Relaxed structures: F-43m Li2AgSb(110) on Pm-3m BaSnO3(110)

3 cells of Li2AgSb(110) on 4 of BaSnO3(110), with [1-1-2] along [001]; the film is strained by +2.3% and +2.3% in the plane and −0.8% along its normal. The learned potential PET-MAD placed the film on the substrate, for up to three pairs of terminations. DFT then relaxed up to 6 Å on each side of the interface, with the rest of the substrate held and the rest of the film rigid, and the same atoms of each slab alone.

The interface (30 Ag, 28 Ba, 60 Li, 84 O, 30 Sb and 28 Sn atoms), relaxed in r2SCAN+rVV10:
260
Lattice="8.2465 0 0 0 11.6624 0 0 0 56" pbc="T T F"
O 2.063 4.471 6.645
O 6.186 4.471 6.645
O 2.063 10.302 6.645
O 6.186 10.302 6.645
Ba 0.001 5.684 7.654
Ba 4.124 5.684 7.654
Ba 0.001 11.515 7.654
Ba 4.124 11.515 7.654
O 0.001 2.621 7.797
O 4.124 2.621 7.797
O 0.001 8.452 7.797
O 4.124 8.452 7.797
Sn 2.063 2.974 7.895
Sn 6.186 2.974 7.895
Sn 2.063 8.805 7.895
Sn 6.186 8.805 7.895
O 2.062 1.304 9.093
O 6.185 1.304 9.093
O 2.062 7.136 9.093
O 6.185 7.136 9.093
O 2.058 4.23 9.466
O 6.181 4.23 9.466
O 2.058 10.061 9.466
O 6.181 10.061 9.466
O -0.001 0.017 10.725
O 4.123 0.017 10.725
O -0.001 5.848 10.725
Sn 2.061 5.826 10.729
O 4.123 5.848 10.725
Sn 6.184 5.826 10.729
Sn 2.061 11.657 10.729
Sn 6.184 11.657 10.729
Ba 4.121 2.889 10.775
Ba 8.244 2.889 10.775
Ba 4.121 8.72 10.775
Ba 8.244 8.72 10.775
O 2.062 1.458 12.198
O 6.185 1.458 12.198
O 2.062 4.373 12.198
O 6.185 4.373 12.198
O 2.062 7.289 12.198
O 6.185 7.289 12.198
O 2.062 10.205 12.198
O 6.185 10.205 12.198
Ba 0 0 13.655
Ba 4.123 0 13.655
O 0 2.916 13.655
Sn 2.062 2.916 13.655
O 4.123 2.916 13.655
Sn 6.185 2.916 13.655
Ba 0 5.831 13.655
Ba 4.123 5.831 13.655
O 0 8.747 13.655
Sn 2.062 8.747 13.655
O 4.123 8.747 13.655
Sn 6.185 8.747 13.655
O 2.062 1.458 15.113
O 6.185 1.458 15.113
O 2.062 4.373 15.113
O 6.185 4.373 15.113
O 2.062 7.289 15.113
O 6.185 7.289 15.113
O 2.062 10.205 15.113
O 6.185 10.205 15.113
O 0 0 16.571
Sn 2.062 0 16.571
O 4.123 0 16.571
Sn 6.185 0 16.571
Ba 0 2.916 16.571
Ba 4.123 2.916 16.571
O 0 5.831 16.571
Sn 2.062 5.831 16.571
O 4.123 5.831 16.571
Sn 6.185 5.831 16.571
Ba 0 8.747 16.571
Ba 4.123 8.747 16.571
O 2.062 1.458 18.029
O 6.185 1.458 18.029
O 2.062 4.373 18.029
O 6.185 4.373 18.029
O 2.062 7.289 18.029
O 6.185 7.289 18.029
O 2.062 10.205 18.029
O 6.185 10.205 18.029
Ba 0 0 19.487
Ba 4.123 0 19.487
O 0 2.916 19.487
Sn 2.062 2.916 19.487
O 4.123 2.916 19.487
Sn 6.185 2.916 19.487
Ba 0 5.831 19.487
Ba 4.123 5.831 19.487
O 0 8.747 19.487
Sn 2.062 8.747 19.487
O 4.123 8.747 19.487
Sn 6.185 8.747 19.487
O 2.062 1.458 20.944
O 6.185 1.458 20.944
O 2.062 4.373 20.944
O 6.185 4.373 20.944
O 2.062 7.289 20.944
O 6.185 7.289 20.944
O 2.062 10.205 20.944
O 6.185 10.205 20.944
O 4.127 0.011 22.386
O 8.244 0.029 22.388
Ba 4.149 2.894 22.378
Ba 8.243 2.901 22.364
O 0.001 5.832 22.424
Sn 6.186 5.834 22.415
Sn 2.06 5.853 22.417
Ba 4.109 8.747 22.404
Ba 8.236 8.736 22.414
Sn 2.066 11.639 22.388
Sn 6.179 11.656 22.389
O 4.121 5.778 22.453
O 2.027 10.094 23.708
O 2.02 4.361 23.814
O 6.138 7.291 23.827
O 6.17 10.193 23.825
O 2.114 1.394 23.881
O 6.2 1.467 23.854
O 6.242 4.422 23.998
O 2.086 7.179 24.037
Sn 2.119 2.955 25.2
O 4.077 8.76 25.216
Ba 8.185 11.575 25.219
O 8.244 8.638 25.251
Sn 6.118 8.746 25.311
Ba 4.155 11.572 25.328
Sn 6.231 2.871 25.41
Ba 4.137 5.933 25.36
Ba 8.218 5.919 25.379
Sn 2.034 8.901 25.4
O 4.094 2.79 25.459
O 0.187 2.628 25.614
O 1.969 10.673 26.384
O 6.245 7.26 26.665
O 6.446 10.156 26.718
O 2.188 4.076 26.888
Li 7.655 8.611 27.265
Li 0.639 3.096 27.424
Li 3.773 3.193 27.481
Li 1.848 10.844 28.155
Li 5.611 6.969 28.314
Sb 1.917 7.916 28.26
Li 6.509 10.695 28.384
Sb 6.789 4.434 28.575
Sb 4.203 0.638 28.735
Ag 1.342 5.282 28.763
Ag 6.792 1.674 28.887
Ag 4.156 9.453 28.89
Ag 0.348 9.216 30.457
Li 5.259 2.774 30.62
Li 0.202 3.312 30.603
Li 8.224 6.421 30.648
Li 3.111 7.245 30.632
Sb 0.205 0.393 30.702
Sb 5.836 8.351 30.823
Ag 2.758 1.62 30.884
Sb 2.884 4.405 30.895
Ag 5.554 5.499 30.871
Li 2.876 10.524 30.89
Li 5.67 11.345 30.865
Sb 4.223 0.451 33.085
Ag 6.959 1.431 33.084
Li 1.472 2.398 33.084
Li 4.216 3.371 33.084
Sb 6.972 4.338 33.085
Ag 1.462 5.319 33.084
Li 4.221 6.285 33.084
Li 6.965 7.259 33.084
Sb 1.474 8.226 33.085
Ag 4.21 9.206 33.084
Li 6.97 10.173 33.084
Li 1.467 11.146 33.084
Sb 0.1 0.451 35.393
Ag 2.836 1.431 35.393
Li 5.595 2.398 35.392
Li 0.092 3.371 35.392
Sb 2.848 4.338 35.393
Ag 5.585 5.319 35.393
Li 0.098 6.285 35.392
Li 2.841 7.259 35.392
Sb 5.597 8.226 35.393
Ag 0.087 9.206 35.393
Li 2.846 10.173 35.392
Li 5.59 11.146 35.392
Sb 4.223 0.451 37.701
Ag 6.959 1.431 37.701
Li 1.472 2.398 37.7
Li 4.216 3.371 37.701
Sb 6.972 4.338 37.701
Ag 1.462 5.319 37.701
Li 4.221 6.285 37.7
Li 6.965 7.259 37.701
Sb 1.474 8.226 37.701
Ag 4.21 9.206 37.701
Li 6.97 10.173 37.7
Li 1.467 11.146 37.701
Sb 0.1 0.451 40.01
Ag 2.836 1.431 40.009
Li 5.595 2.398 40.009
Li 0.092 3.371 40.009
Sb 2.848 4.338 40.01
Ag 5.585 5.319 40.009
Li 0.098 6.285 40.009
Li 2.841 7.259 40.009
Sb 5.597 8.226 40.01
Ag 0.087 9.206 40.009
Li 2.846 10.173 40.009
Li 5.59 11.146 40.009
Sb 4.223 0.451 42.318
Ag 6.959 1.431 42.318
Li 1.472 2.398 42.317
Li 4.216 3.371 42.317
Sb 6.972 4.338 42.318
Ag 1.462 5.319 42.318
Li 4.221 6.285 42.317
Li 6.965 7.259 42.317
Sb 1.474 8.226 42.318
Ag 4.21 9.206 42.318
Li 6.97 10.173 42.317
Li 1.467 11.146 42.317
Sb 0.1 0.451 44.626
Ag 2.836 1.431 44.626
Li 5.595 2.398 44.625
Li 0.092 3.371 44.625
Sb 2.848 4.338 44.626
Ag 5.585 5.319 44.626
Li 0.098 6.285 44.625
Li 2.841 7.259 44.625
Sb 5.597 8.226 44.626
Ag 0.087 9.206 44.626
Li 2.846 10.173 44.625
Li 5.59 11.146 44.625
Li 1.366 2.466 46.781
Li 4.115 6.354 46.781
Li 6.864 10.241 46.781
Li 4.103 3.445 46.932
Li 6.852 7.332 46.932
Li 1.354 11.22 46.932
Sb 4.274 0.413 46.993
Ag 7.025 1.379 46.972
Sb 7.023 4.3 46.993
Ag 1.528 5.267 46.972
Sb 1.525 8.188 46.993
Ag 4.276 9.154 46.972
Ag 2.629 1.577 48.913
Ag 5.378 5.465 48.913
Ag 8.127 9.352 48.913
Li 5.475 2.484 49.017
Li 8.224 6.371 49.017
Li 2.726 10.259 49.017
Li 0.335 3.202 49.289
Li 3.084 7.09 49.289
Li 5.833 10.977 49.289
Sb 0.123 0.436 49.359
Sb 2.872 4.323 49.359
Sb 5.621 8.211 49.359

The strained slab of F-43m Li2AgSb(110) alone (30 Ag, 60 Li and 30 Sb atoms), relaxed in r2SCAN+rVV10:
120
Lattice="8.2465 0 0 0 11.6624 0 0 0 34.56" pbc="T T F"
Sb 4.32 0.372 6.777
Li 4.531 3.139 6.845
Sb 7.069 4.26 6.777
Li 7.28 7.026 6.845
Sb 1.571 8.147 6.777
Li 1.783 10.914 6.845
Li 1.423 2.422 7.119
Li 4.172 6.309 7.119
Li 6.921 10.197 7.119
Ag 6.826 1.514 7.223
Ag 1.328 5.401 7.223
Ag 4.077 9.288 7.223
Sb 0.226 0.353 9.143
Sb 2.975 4.24 9.143
Sb 5.723 8.128 9.143
Ag 2.978 1.321 9.162
Li 0.055 3.387 9.204
Ag 5.727 5.208 9.162
Li 2.804 7.274 9.204
Ag 0.229 9.096 9.162
Li 5.553 11.162 9.204
Li 5.566 2.41 9.354
Li 0.069 6.297 9.354
Li 2.818 10.185 9.354
Sb 4.297 0.389 11.509
Ag 7.033 1.37 11.509
Li 1.546 2.336 11.509
Li 4.29 3.31 11.509
Sb 7.046 4.277 11.509
Ag 1.536 5.257 11.509
Li 4.295 6.224 11.509
Li 7.039 7.197 11.509
Sb 1.548 8.164 11.509
Ag 4.284 9.145 11.509
Li 7.044 10.111 11.509
Li 1.541 11.085 11.509
Sb 0.174 0.389 13.818
Ag 2.91 1.37 13.818
Li 5.669 2.336 13.817
Li 0.167 3.31 13.817
Sb 2.922 4.277 13.818
Ag 5.659 5.257 13.818
Li 0.172 6.224 13.817
Li 2.915 7.197 13.817
Sb 5.671 8.164 13.818
Ag 0.161 9.145 13.818
Li 2.92 10.111 13.817
Li 5.664 11.085 13.817
Sb 4.297 0.389 16.126
Ag 7.033 1.37 16.126
Li 1.546 2.336 16.125
Li 4.29 3.31 16.125
Sb 7.046 4.277 16.126
Ag 1.536 5.257 16.126
Li 4.295 6.224 16.125
Li 7.039 7.197 16.125
Sb 1.548 8.164 16.126
Ag 4.284 9.145 16.126
Li 7.044 10.111 16.125
Li 1.541 11.085 16.125
Sb 0.174 0.389 18.434
Ag 2.91 1.37 18.434
Li 5.669 2.336 18.433
Li 0.167 3.31 18.434
Sb 2.922 4.277 18.434
Ag 5.659 5.257 18.434
Li 0.172 6.224 18.433
Li 2.915 7.197 18.434
Sb 5.671 8.164 18.434
Ag 0.161 9.145 18.434
Li 2.92 10.111 18.433
Li 5.664 11.085 18.434
Sb 4.297 0.389 20.743
Ag 7.033 1.37 20.742
Li 1.546 2.336 20.742
Li 4.29 3.31 20.742
Sb 7.046 4.277 20.743
Ag 1.536 5.257 20.742
Li 4.295 6.224 20.742
Li 7.039 7.197 20.742
Sb 1.548 8.164 20.743
Ag 4.284 9.145 20.742
Li 7.044 10.111 20.742
Li 1.541 11.085 20.742
Sb 0.174 0.389 23.051
Ag 2.91 1.37 23.051
Li 5.669 2.336 23.05
Li 0.167 3.31 23.05
Sb 2.922 4.277 23.051
Ag 5.659 5.257 23.051
Li 0.172 6.224 23.05
Li 2.915 7.197 23.05
Sb 5.671 8.164 23.051
Ag 0.161 9.145 23.051
Li 2.92 10.111 23.05
Li 5.664 11.085 23.05
Li 1.44 2.405 25.206
Li 4.189 6.292 25.206
Li 6.938 10.18 25.206
Sb 4.348 0.351 25.418
Ag 7.099 1.318 25.397
Li 4.177 3.383 25.356
Sb 7.096 4.239 25.418
Ag 1.601 5.205 25.397
Li 6.926 7.271 25.356
Sb 1.599 8.126 25.418
Ag 4.35 9.093 25.397
Li 1.428 11.158 25.356
Ag 2.703 1.516 27.338
Ag 5.452 5.403 27.338
Ag 8.201 9.291 27.338
Li 5.549 2.422 27.442
Li 0.051 6.31 27.442
Li 2.8 10.197 27.442
Li 0.409 3.141 27.714
Li 3.158 7.028 27.714
Li 5.907 10.916 27.714
Sb 0.197 0.374 27.784
Sb 2.946 4.262 27.784
Sb 5.695 8.149 27.784
